Relaxed surfaces of BaCu3O4 (Cmmm)

Miller indices refer to the conventional cell with roughly a = 5.5 Å, b = 11.0 Å, c = 4.0 Å. A slab's termination, or an adsorbate's site, needn't be the most stable one. Unless it was free, the lattice is the bulk crystal's, which may come from another functional.

A (110) slab with OH added as an adsorbate (4 Ba, 12 Cu, 1 H and 17 O atoms, net moment 1 μB), relaxed in r2SCAN with the first 21 atoms held:
34
Lattice="6.1394 0 0 0 7.9098 0 0 0 25.6452" pbc="T T F"
Ba 5.792 3.954 6.733
O 4.132 2.263 7.363
O 4.132 5.645 7.362
Cu 2.444 2.235 7.985
Cu 2.444 5.674 7.985
O 0.665 2.289 8.532
O 0.666 5.619 8.532
Cu 4.914 2.028 9.074
Cu 4.915 5.884 9.074
O 3.07 2.033 9.78
O 3.07 5.877 9.781
Cu 1.245 2.097 10.372
Cu 1.246 5.812 10.372
O 5.573 1.958 10.903
O 5.573 5.951 10.903
Ba 3.613 0 11.509
Ba 3.725 3.954 11.636
O 1.764 1.996 12.243
O 1.764 5.914 12.243
Cu 6.092 1.858 12.773
Cu 6.092 6.052 12.773
O 4.263 5.989 13.352
O 4.317 1.919 13.514
Cu 2.391 1.962 14.056
Cu 2.418 5.977 14.079
O 0.508 1.633 14.559
O 0.529 6.23 14.609
Cu 4.889 6.139 15.159
Cu 4.907 1.718 15.254
O 3.165 1.781 15.73
O 3.204 6.197 15.772
Ba 1.494 7.907 16.466
O 5.447 1.426 16.98
H 4.656 1.676 17.469

A (110) slab with OH added as an adsorbate (4 Ba, 12 Cu, 1 H and 17 O atoms, net moment 0.1 μB), relaxed in r2SCAN with the first 21 atoms held:
34
Lattice="6.1394 0 0 0 7.9098 0 0 0 25.6452" pbc="T T F"
Ba 5.792 3.954 6.733
O 4.132 2.263 7.363
O 4.132 5.645 7.362
Cu 2.444 2.235 7.985
Cu 2.444 5.674 7.985
O 0.665 2.289 8.532
O 0.666 5.619 8.532
Cu 4.914 2.028 9.074
Cu 4.915 5.884 9.074
O 3.07 2.033 9.78
O 3.07 5.877 9.781
Cu 1.245 2.097 10.372
Cu 1.246 5.812 10.372
O 5.573 1.958 10.903
O 5.573 5.951 10.903
Ba 3.613 0 11.509
Ba 3.725 3.954 11.636
O 1.764 1.996 12.243
O 1.764 5.914 12.243
Cu 6.092 1.858 12.773
Cu 6.092 6.052 12.773
O 4.316 1.958 13.422
O 4.31 5.958 13.405
Cu 2.4 1.928 14.05
Cu 2.409 5.974 14.049
O 0.513 1.586 14.552
O 0.527 6.308 14.553
Cu 4.862 1.424 15.169
Cu 4.871 6.468 15.172
O 3.143 1.71 15.724
O 3.15 6.173 15.73
O 5.167 0.026 16.542
Ba 1.565 7.883 16.479
H 4.352 0.031 17.046

A (110) slab with O2H added as an adsorbate (4 Ba, 12 Cu, 1 H and 18 O atoms, net moment 1 μB), relaxed in r2SCAN with the first 21 atoms held:
35
Lattice="6.1394 0 0 0 7.9098 0 0 0 25.6452" pbc="T T F"
Ba 5.792 3.954 6.733
O 4.132 2.263 7.363
O 4.132 5.645 7.362
Cu 2.444 2.235 7.985
Cu 2.444 5.674 7.985
O 0.665 2.289 8.532
O 0.666 5.619 8.532
Cu 4.914 2.028 9.074
Cu 4.915 5.884 9.074
O 3.07 2.033 9.78
O 3.07 5.877 9.781
Cu 1.245 2.097 10.372
Cu 1.246 5.812 10.372
O 5.573 1.958 10.903
O 5.573 5.951 10.903
Ba 3.613 0 11.509
Ba 3.725 3.954 11.636
O 1.764 1.996 12.243
O 1.764 5.914 12.243
Cu 6.092 1.858 12.773
Cu 6.092 6.052 12.773
O 4.292 1.947 13.458
O 4.311 5.968 13.49
Cu 2.399 2.047 14.023
Cu 2.385 6.008 14.043
O 0.585 1.625 14.58
O 0.513 6.334 14.562
Cu 4.922 1.557 15.24
Cu 4.892 6.386 15.215
O 3.147 6.218 15.702
O 3.111 2.268 15.816
H 3.149 3.22 15.98
Ba 1.633 0.132 16.554
O 5.384 7.085 16.84
O 4.982 0.549 16.886

A (110) slab with O2H added as an adsorbate (4 Ba, 12 Cu, 1 H and 18 O atoms, net moment 1 μB), relaxed in r2SCAN with the first 21 atoms held:
35
Lattice="6.1394 0 0 0 7.9098 0 0 0 25.6452" pbc="T T F"
Ba 5.792 3.954 6.733
O 4.132 2.263 7.363
O 4.132 5.645 7.362
Cu 2.444 2.235 7.985
Cu 2.444 5.674 7.985
O 0.665 2.289 8.532
O 0.666 5.619 8.532
Cu 4.914 2.028 9.074
Cu 4.915 5.884 9.074
O 3.07 2.033 9.78
O 3.07 5.877 9.781
Cu 1.245 2.097 10.372
Cu 1.246 5.812 10.372
O 5.573 1.958 10.903
O 5.573 5.951 10.903
Ba 3.613 0 11.509
Ba 3.725 3.954 11.636
O 1.764 1.996 12.243
O 1.764 5.914 12.243
Cu 6.092 1.858 12.773
Cu 6.092 6.052 12.773
O 4.277 5.996 13.366
O 4.297 1.953 13.484
Cu 2.341 1.932 14.031
Cu 2.462 5.984 14.099
O 0.453 1.56 14.583
O 0.6 6.143 14.608
Cu 4.978 6.026 15.147
Cu 4.812 1.573 15.226
O 3.085 1.743 15.673
O 3.311 6.206 15.813
Ba 1.533 7.891 16.558
O 5.279 0.948 16.897
H 4.149 7.291 16.912
O 4.321 0.116 17.567

A (110) slab with O2H added as an adsorbate (4 Ba, 12 Cu, 1 H and 18 O atoms, net moment 1 μB), relaxed in r2SCAN with the first 21 atoms held:
35
Lattice="6.1394 0 0 0 7.9098 0 0 0 25.6452" pbc="T T F"
Ba 5.792 3.954 6.733
O 4.132 2.263 7.363
O 4.132 5.645 7.362
Cu 2.444 2.235 7.985
Cu 2.444 5.674 7.985
O 0.665 2.289 8.532
O 0.666 5.619 8.532
Cu 4.914 2.028 9.074
Cu 4.915 5.884 9.074
O 3.07 2.033 9.78
O 3.07 5.877 9.781
Cu 1.245 2.097 10.372
Cu 1.246 5.812 10.372
O 5.573 1.958 10.903
O 5.573 5.951 10.903
Ba 3.613 0 11.509
Ba 3.725 3.954 11.636
O 1.764 1.996 12.243
O 1.764 5.914 12.243
Cu 6.092 1.858 12.773
Cu 6.092 6.052 12.773
O 4.268 1.918 13.354
O 4.306 5.984 13.492
Cu 2.372 5.925 14.046
Cu 2.425 1.923 14.075
O 0.545 1.672 14.612
O 0.498 6.301 14.574
Cu 4.909 1.757 15.157
Cu 4.89 6.192 15.236
O 3.154 6.051 15.712
O 3.221 1.705 15.763
Ba 1.576 0.009 16.517
O 5.469 6.436 16.966
H 3.78 5.874 17.527
O 4.398 6.522 17.922

A (110) slab with O2H added as an adsorbate (4 Ba, 12 Cu, 1 H and 18 O atoms, net moment 0.3 μB), relaxed in r2SCAN with the first 21 atoms held:
35
Lattice="6.1394 0 0 0 7.9098 0 0 0 25.6452" pbc="T T F"
Ba 5.792 3.954 6.733
O 4.132 2.263 7.363
O 4.132 5.645 7.362
Cu 2.444 2.235 7.985
Cu 2.444 5.674 7.985
O 0.665 2.289 8.532
O 0.666 5.619 8.532
Cu 4.914 2.028 9.074
Cu 4.915 5.884 9.074
O 3.07 2.033 9.78
O 3.07 5.877 9.781
Cu 1.245 2.097 10.372
Cu 1.246 5.812 10.372
O 5.573 1.958 10.903
O 5.573 5.951 10.903
Ba 3.613 0 11.509
Ba 3.725 3.954 11.636
O 1.764 1.996 12.243
O 1.764 5.914 12.243
Cu 6.092 1.858 12.773
Cu 6.092 6.052 12.773
O 4.31 1.955 13.418
O 4.3 5.952 13.386
Cu 2.376 1.952 14.037
Cu 2.428 6.014 14.072
O 0.569 6.332 14.54
O 0.475 1.592 14.571
Cu 4.92 6.499 15.115
Cu 4.82 1.462 15.184
O 3.116 1.815 15.696
O 3.206 6.219 15.775
O 5.193 0.041 16.506
Ba 1.618 0.085 16.58
H 3.867 6.819 17.136
O 4.318 7.589 17.61

A (110) slab (4 Ba, 12 Cu and 16 O atoms), relaxed in r2SCAN with the first 21 atoms held:
32
Lattice="6.1394 0 0 0 7.9098 0 0 0 25.6452" pbc="T T F"
Ba 5.792 3.954 6.733
O 4.132 2.263 7.363
O 4.132 5.645 7.362
Cu 2.444 2.235 7.985
Cu 2.444 5.674 7.985
O 0.665 2.289 8.532
O 0.666 5.619 8.532
Cu 4.914 2.028 9.074
Cu 4.915 5.884 9.074
O 3.07 2.033 9.78
O 3.07 5.877 9.781
Cu 1.245 2.097 10.372
Cu 1.246 5.812 10.372
O 5.573 1.958 10.903
O 5.573 5.951 10.903
Ba 3.613 0 11.509
Ba 3.725 3.954 11.636
O 1.764 1.996 12.243
O 1.764 5.914 12.243
Cu 6.092 1.858 12.773
Cu 6.092 6.052 12.773
O 4.268 1.919 13.364
O 4.268 5.995 13.365
Cu 2.423 1.925 14.071
Cu 2.421 5.988 14.071
O 0.533 1.661 14.614
O 0.53 6.261 14.614
Cu 4.893 1.715 15.16
Cu 4.893 6.199 15.161
O 3.206 1.684 15.781
O 3.203 6.235 15.78
Ba 1.539 0.003 16.42
